Relaxed surfaces of In3TaTe4 (Pnma)

Miller indices refer to the conventional cell with roughly a = 9.9 Å, b = 11.4 Å, c = 10.2 Å. A slab's termination, or an adsorbate's site, needn't be the most stable one. Unless it was free, the lattice is the bulk crystal's, which may come from another functional.

A (113) slab (48 In, 16 Ta and 64 Te atoms), relaxed in r2SCAN+rVV10 with the first 88 atoms held:
128
Lattice="14.9619 0 0 -3.9196 24.4612 0 0 0 31.3906" pbc="T T F"
Ta 1.086 5.197 11.935
In 6.578 23.305 11.887
Te 12.9 9.263 11.961
In 9.667 9.561 11.995
Te -2.5 15.985 12.007
Te 4.103 17.128 11.992
In -1.772 22.321 12.243
Te 2.537 3.099 12.403
Te 13.544 4.687 12.443
Ta -1.859 18.475 12.425
In 4.25 20.249 12.433
Te 9.957 22.539 12.449
Te 10.086 6.393 12.691
Te 6.131 7.981 12.731
Te 9.753 13.002 12.684
In 0.499 15.291 12.701
Ta 6.608 17.066 12.708
In 6.52 13.219 12.89
In 13.963 1.518 13.138
Te 0.645 18.412 13.142
Te 7.248 19.556 13.127
Te 10.73 1.816 13.173
Ta 7.582 5.883 13.198
In -1.83 12.236 13.246
Te 1.727 7.114 13.578
In 3.646 10.744 13.707
Te 1.764 22.77 13.927
In 7.351 1.876 14.121
In 9.985 15.894 14.141
Te 11.652 19.461 14.335
In 13.69 7.026 14.555
Te 0.647 10.656 14.684
In 4.204 5.535 15.016
Ta 9.754 11.887 15.064
Te 6.606 15.954 15.089
In 3.373 16.252 15.124
Te 6.168 22.675 15.135
Te -2.19 23.819 15.12
In 10.816 4.551 15.372
Te 11.205 9.789 15.531
Ta 10.729 0.705 15.554
In 1.875 2.479 15.561
Te 7.583 4.768 15.578
Te 7.25 11.378 15.572
Te 3.792 13.083 15.819
Te 3.459 19.693 15.813
In 9.167 21.982 15.829
Ta 0.314 23.757 15.837
Te -0.163 14.672 15.859
In 0.226 19.91 16.019
Te 13.233 0.642 16.27
Te 4.874 1.786 16.255
In 7.669 8.209 16.267
Te 4.436 8.507 16.301
Ta 1.288 12.574 16.327
In 6.838 18.927 16.375
Te 10.395 13.805 16.707
In -2.648 17.435 16.836
Te -0.61 5 17.056
In 1.057 8.567 17.249
In 3.692 22.585 17.27
Te 9.278 1.691 17.464
In 7.397 13.717 17.684
Te 9.315 17.347 17.813
In 12.872 12.225 18.145
Te 10.397 6.049 18.249
Ta 3.461 18.578 18.192
Te 0.312 22.645 18.218
Te 3.794 4.905 18.264
In -2.921 22.943 18.252
In 4.522 11.242 18.5
Ta 4.435 7.396 18.682
In 10.543 9.17 18.69
Te 1.289 11.459 18.706
Te 4.911 16.48 18.66
Te 0.957 18.069 18.7
Te 1.085 1.922 18.941
Te -2.502 19.774 18.948
In 6.793 4.212 18.958
Ta 12.901 5.986 18.966
Te 8.505 21.363 18.988
In 12.814 2.14 19.148
Te 6.939 7.333 19.399
Te 13.542 8.477 19.384
In 1.375 14.9 19.395
Te -1.858 15.198 19.43
In 4.464 1.156 19.503
Ta 9.956 19.265 19.455
In -2.463 21.923 7.723
Te -0.756 9.232 7.864
Te 9.524 21.732 8.367
Te 10.285 10.634 8.971
Te 1.191 6.176 9.511
In 10.833 13.504 9.541
In 10.837 16.89 9.462
Ta 12.835 10.463 9.609
In 13.056 6.493 9.736
Te -2.24 24.193 9.746
Te 12.603 1.224 9.823
Te -1.229 12.884 10.049
Te -1.914 19.639 10.07
Ta 10.174 23.636 10.05
In 9.866 4.02 10.766
In 1.269 8.949 10.866
Te 8.095 16.028 10.88
In 9.766 19.833 10.905
In 0.916 20.864 11.219
Te 6.92 3.905 11.623
Te 4.123 20.556 19.768
In 10.126 3.597 20.172
In 1.276 4.628 20.486
Te 2.947 8.433 20.51
In 9.773 15.512 20.524
In 1.176 20.441 20.624
Ta 0.868 0.825 21.341
Te 12.957 4.822 21.32
Te 12.271 11.577 21.342
Te 13.283 0.268 21.644
Te -1.561 23.237 21.568
In -2.014 17.968 21.654
In 0.21 10.957 21.85
Ta -1.793 13.998 21.782
In 0.206 7.571 21.929
Te 9.852 18.285 21.88
Te 0.757 13.827 22.42
Te 1.519 2.729 23.023
Te 11.798 15.229 23.527
In 13.505 2.538 23.667
